Relaxed structures: I41/amd CaCrO4(100) on Fm-3m Cs2PbCl6(111)

2 cells of CaCrO4(100) on 2 of Cs2PbCl6(111), with [010] along [10-1]; the film is strained by +1.7% and +1.6% in the plane and −0.4% along its normal. The learned potential PET-MAD placed the film on the substrate, for up to three pairs of terminations. DFT then relaxed up to 6 Å on each side of the interface, with the rest of the substrate held and the rest of the film rigid, and the same atoms of each slab alone.

The interface (20 Ca, 48 Cl, 20 Cr, 16 Cs, 80 O and 8 Pb atoms), relaxed in r2SCAN+rVV10:
192
Lattice="7.3373 0 0 0 12.7086 0 0 0 53.76" pbc="T T F"
Cl 1.806 1.052 6.917
Cl 5.523 1.052 6.923
Cl 3.66 4.272 6.915
Cl 1.854 7.406 6.923
Cl 5.474 7.406 6.917
Cl 7.329 10.627 6.915
Cs 0.001 4.238 7.003
Cs 3.669 10.592 7.003
Pb -0.001 0.006 8.354
Pb 3.668 6.361 8.354
Cl 1.88 5.327 9.848
Cl 5.453 5.326 9.849
Cl 1.785 11.68 9.849
Cl 5.548 11.682 9.848
Cs 3.668 2.123 9.926
Cl 7.335 2.07 9.853
Cl 3.666 8.424 9.853
Cs 0 8.478 9.926
Cs 0 0 12.915
Cl 3.669 0.041 12.944
Cl 1.87 3.157 12.944
Cl 5.468 3.157 12.944
Cl 0 6.395 12.944
Cs 3.669 6.354 12.915
Cl 1.799 9.511 12.944
Cl 5.538 9.511 12.944
Pb 3.669 2.118 14.412
Pb 0 8.472 14.412
Cl 1.87 1.079 15.881
Cl 5.468 1.079 15.881
Cs 0 4.236 15.91
Cl 3.669 4.195 15.881
Cl 1.799 7.434 15.881
Cl 5.538 7.434 15.881
Cl 0 10.55 15.881
Cs 3.669 10.591 15.91
Cs 3.669 2.118 18.906
Cl 0 2.159 18.934
Cl 1.799 5.275 18.934
Cl 5.538 5.275 18.934
Cs 0 8.472 18.906
Cl 3.669 8.513 18.934
Cl 1.87 11.629 18.934
Cl 5.468 11.629 18.934
Pb 0 4.236 20.403
Pb 3.669 10.591 20.403
Cs 0 0 21.901
Cl 1.799 3.198 21.872
Cl 5.538 3.198 21.872
Cl 0 6.314 21.872
Cs 3.669 6.354 21.901
Cl 1.87 9.552 21.872
Cl 5.468 9.552 21.872
Cl 3.669 12.668 21.872
Cl 1.798 0.95 24.92
Cl 5.522 0.966 24.931
Cs 0.017 4.253 24.866
Cl 1.875 7.305 24.921
Cl 5.486 7.319 24.931
Cs 3.655 10.607 24.867
Cl 3.705 4.313 25.086
Cl 7.303 10.668 25.082
Pb 7.328 0.071 26.507
Pb 3.681 6.424 26.509
Cs 3.653 2.152 27.723
Cl 0.019 2.263 27.671
Cs 0.02 8.508 27.718
Cl 3.655 8.616 27.674
Cl 1.799 11.757 28.049
Cl 1.872 5.403 28.051
Cl 5.454 5.474 28.128
Cl 5.559 11.829 28.129
O 5.455 2.163 30.026
O 1.874 2.595 30.021
O 5.569 8.516 30.028
O 1.789 8.949 30.023
O 0.544 0.54 31.19
O 3.162 0.524 31.176
Cr 1.858 1.541 31.249
O 4.186 4.217 31.235
O 6.805 4.211 31.181
O 0.514 6.884 31.196
O 3.132 6.888 31.172
Cr 1.823 7.896 31.25
O 4.208 10.572 31.164
Ca 5.536 0.037 31.254
Cr 5.493 3.206 31.261
Ca 1.827 4.708 31.251
Ca 5.476 6.391 31.254
Cr 5.513 9.56 31.261
O 6.825 10.566 31.253
Ca 1.849 11.062 31.251
O 5.518 2.213 32.576
O 1.861 2.521 32.573
O 5.458 8.568 32.575
O 1.852 8.877 32.572
O 1.833 5.331 33.519
O 5.513 5.768 33.522
O 1.841 11.685 33.519
O 5.501 12.122 33.522
O 0.532 1.008 34.787
O 3.145 0.967 34.842
Ca 5.507 1.557 34.81
Ca 1.841 3.185 34.809
O 6.816 3.735 34.792
O 4.202 3.776 34.835
Cr 5.525 4.745 34.813
Cr 1.82 6.352 34.812
O 3.143 7.319 34.838
O 0.53 7.364 34.791
Ca 5.503 7.911 34.81
Ca 1.836 9.54 34.808
O 4.196 10.132 34.843
O 6.809 10.088 34.785
Cr 5.519 11.099 34.813
Cr 1.823 12.706 34.813
O 1.763 5.354 36.117
O 5.58 5.742 36.118
O 1.763 11.708 36.117
O 5.58 12.096 36.118
O 5.434 2.179 37.062
O 1.91 2.568 37.063
O 5.434 8.533 37.062
O 1.91 8.922 37.063
O 0.49 0.58 38.385
O 3.1 0.59 38.383
Cr 1.815 1.581 38.386
Cr 5.529 3.163 38.386
O 4.245 4.157 38.386
O 6.854 4.164 38.388
Ca 1.843 4.747 38.386
Ca 5.503 6.351 38.386
O 0.49 6.935 38.385
O 3.1 6.944 38.383
Cr 1.815 7.936 38.386
Cr 5.529 9.517 38.386
O 4.245 10.511 38.386
O 6.854 10.518 38.388
Ca 1.843 11.101 38.386
Ca 5.503 12.705 38.386
O 5.432 2.177 39.709
O 1.912 2.565 39.711
O 5.432 8.531 39.709
O 1.912 8.919 39.711
O 1.765 5.356 40.654
O 5.578 5.745 40.656
O 1.765 11.71 40.654
O 5.578 12.1 40.656
O 3.143 0.968 41.94
O 4.2 3.777 41.935
O 3.143 7.322 41.94
O 4.2 10.131 41.935
Cr 1.821 -0.001 41.956
O 0.531 1.01 41.983
Ca 5.505 1.567 41.973
Ca 1.838 3.176 41.973
O 6.813 3.734 41.981
Cr 5.523 4.745 41.956
Cr 1.821 6.353 41.956
O 0.531 7.365 41.983
Ca 5.505 7.921 41.973
Ca 1.838 9.53 41.973
O 6.813 10.088 41.981
Cr 5.523 11.099 41.956
O 1.831 5.327 43.243
O 5.51 5.769 43.245
O 1.831 11.681 43.243
O 5.51 12.123 43.245
O 5.495 2.213 44.266
O 1.849 2.529 44.267
O 5.495 8.567 44.266
O 1.849 8.884 44.267
Ca 5.506 0.041 45.468
Ca 1.838 4.692 45.464
Ca 5.506 6.395 45.468
Ca 1.838 11.046 45.464
O 0.532 0.524 45.636
O 3.145 0.52 45.646
Cr 1.841 1.544 45.602
Cr 5.504 3.192 45.606
O 6.813 4.211 45.644
O 0.532 6.878 45.636
O 3.145 6.875 45.646
Cr 1.841 7.898 45.602
Cr 5.504 9.546 45.606
O 6.813 10.565 45.644
O 4.202 4.219 45.652
O 4.202 10.573 45.652
O 5.507 2.152 46.83
O 1.836 2.58 46.83
O 5.507 8.506 46.83
O 1.836 8.934 46.83

The strained slab of I41/amd CaCrO4(100) alone (20 Ca, 20 Cr and 80 O atoms), relaxed in r2SCAN+rVV10:
120
Lattice="7.3373 0 0 0 12.7086 0 0 0 30.24" pbc="T T F"
O 5.511 2.183 6.705
O 1.833 2.553 6.705
O 5.511 8.54 6.707
O 1.833 8.912 6.709
O 0.531 0.51 7.909
O 3.144 0.504 7.891
Cr 1.84 1.524 7.941
Cr 5.504 3.214 7.94
O 4.2 4.234 7.892
O 6.814 4.229 7.911
O 0.531 6.862 7.911
O 3.144 6.856 7.893
Cr 1.84 7.879 7.941
Cr 5.504 9.572 7.941
O 4.2 10.594 7.893
O 6.813 10.588 7.912
Ca 5.506 0.087 8.047
Ca 1.839 4.66 8.045
Ca 5.506 6.443 8.047
Ca 1.839 11.024 8.046
O 5.49 2.222 9.27
O 1.855 2.52 9.267
O 5.489 8.577 9.268
O 1.855 8.875 9.267
O 1.837 5.316 10.264
O 5.506 5.778 10.265
O 1.837 11.672 10.265
O 5.506 12.133 10.265
O 0.53 1.006 11.518
Ca 5.504 1.57 11.531
Ca 1.839 3.17 11.529
O 6.812 3.736 11.518
Cr 5.521 4.747 11.549
Cr 1.821 6.348 11.548
O 0.53 7.359 11.518
Ca 5.504 7.924 11.53
Ca 1.839 9.524 11.528
O 6.812 10.09 11.518
Cr 5.521 11.101 11.549
Cr 1.821 12.703 11.549
O 3.143 0.965 11.57
O 4.199 3.777 11.569
O 3.143 7.319 11.57
O 4.199 10.131 11.569
O 1.763 5.353 12.851
O 5.579 5.741 12.853
O 1.763 11.708 12.851
O 5.579 12.096 12.853
O 5.433 2.178 13.796
O 1.909 2.567 13.798
O 5.433 8.532 13.796
O 1.909 8.922 13.798
O 0.489 0.58 15.12
O 3.1 0.589 15.118
Cr 1.814 1.581 15.12
Cr 5.529 3.162 15.121
O 4.245 4.156 15.121
O 6.853 4.164 15.123
Ca 1.842 4.746 15.12
Ca 5.503 6.35 15.121
O 0.489 6.934 15.12
O 3.1 6.943 15.118
Cr 1.814 7.935 15.12
Cr 5.529 9.517 15.121
O 4.245 10.51 15.121
O 6.853 10.518 15.123
Ca 1.842 11.101 15.12
Ca 5.503 12.704 15.121
O 5.431 2.176 16.444
O 1.911 2.564 16.445
O 5.431 8.53 16.444
O 1.911 8.918 16.445
O 1.764 5.355 17.389
O 5.578 5.745 17.39
O 1.764 11.71 17.389
O 5.578 12.099 17.39
O 0.53 1.01 18.717
O 3.142 0.967 18.674
Ca 5.504 1.566 18.708
Ca 1.837 3.175 18.708
O 6.812 3.733 18.715
O 4.199 3.776 18.669
Cr 5.522 4.745 18.69
Cr 1.82 6.353 18.691
O 3.142 7.322 18.674
O 0.53 7.364 18.717
Ca 5.504 7.921 18.708
Ca 1.837 9.529 18.708
O 4.199 10.131 18.669
O 6.812 10.088 18.715
Cr 5.522 11.099 18.69
Cr 1.82 12.707 18.691
O 1.831 5.326 19.978
O 5.51 5.768 19.979
O 1.831 11.681 19.978
O 5.51 12.123 19.979
O 5.494 2.212 21
O 1.848 2.529 21.001
O 5.494 8.567 21
O 1.848 8.883 21.001
Ca 5.506 0.04 22.203
Ca 1.837 4.691 22.198
Ca 5.506 6.394 22.203
Ca 1.837 11.046 22.198
Cr 1.84 1.543 22.337
Cr 5.503 3.191 22.341
Cr 1.84 7.897 22.337
Cr 5.503 9.546 22.341
O 0.531 0.523 22.371
O 3.144 0.52 22.381
O 4.201 4.218 22.387
O 6.813 4.21 22.379
O 0.531 6.878 22.371
O 3.144 6.874 22.381
O 4.201 10.572 22.387
O 6.813 10.565 22.379
O 5.506 2.151 23.565
O 1.835 2.58 23.564
O 5.506 8.505 23.565
O 1.835 8.934 23.564
